Relaxed structures from a DFT study of gaseous Ru(CO)4(PF3); name: tetracarbonyl(trifluorophosphine)ruthenium

They can include metastable forms and fragments. An ion may have rearranged or come apart. Learned potentials proposed many of the starting structures.

The neutral form of Ru(CO)4(PF3) (4 C, 3 F, 4 O, 1 P and 1 Ru atoms, singlet), relaxed in ωB97X-D3(BJ):
13
pbc="F F F"
Ru 0.168 -0.305 0.36
C 1.903 -0.435 -0.514
O 2.916 -0.512 -1.025
C -0.134 -2.2 0.02
O -0.319 -3.305 -0.194
C -1.547 -0.207 1.276
O -2.549 -0.147 1.81
C 1.035 0.467 1.932
O 1.539 0.932 2.844
F -0.362 2.623 -1.095
P -0.558 1.071 -1.209
F -2.088 1.098 -1.541
F -0.002 0.92 -2.666

The cation of Ru(CO)4(PF3) (4 C, 3 F, 4 O, 1 P and 1 Ru atoms, charge +1, doublet), relaxed in ωB97X-D3(BJ):
13
pbc="F F F"
Ru 0.237 -0.452 0.51
C 2.05 -0.674 -0.281
O 3.07 -0.788 -0.745
C -0.36 -2.092 -0.447
O -0.703 -3.008 -1.005
C -1.463 -0.457 1.548
O -2.432 -0.445 2.122
C 0.951 0.967 1.714
O 1.346 1.786 2.378
F -0.245 2.468 -0.86
P -0.501 0.962 -1.075
F -2.016 0.962 -1.362
F 0.064 0.771 -2.497

The anion of Ru(CO)4(PF3) (4 C, 3 F, 4 O, 1 P and 1 Ru atoms, charge -1, doublet), relaxed in ωB97X-D3(BJ):
13
pbc="F F F"
Ru 0.046 -0.294 0.31
C 1.975 -0.099 -0.699
O 3.006 -0.638 -0.51
C 0.134 -2.131 -0.238
O 0.177 -3.243 -0.546
C -1.638 -0.466 1.189
O -2.643 -0.595 1.74
C 1.006 0.246 1.88
O 1.572 0.557 2.837
F -0.038 2.678 -1.202
P -0.694 1.23 -1.092
F -2.196 1.745 -0.998
F -0.705 1.009 -2.671
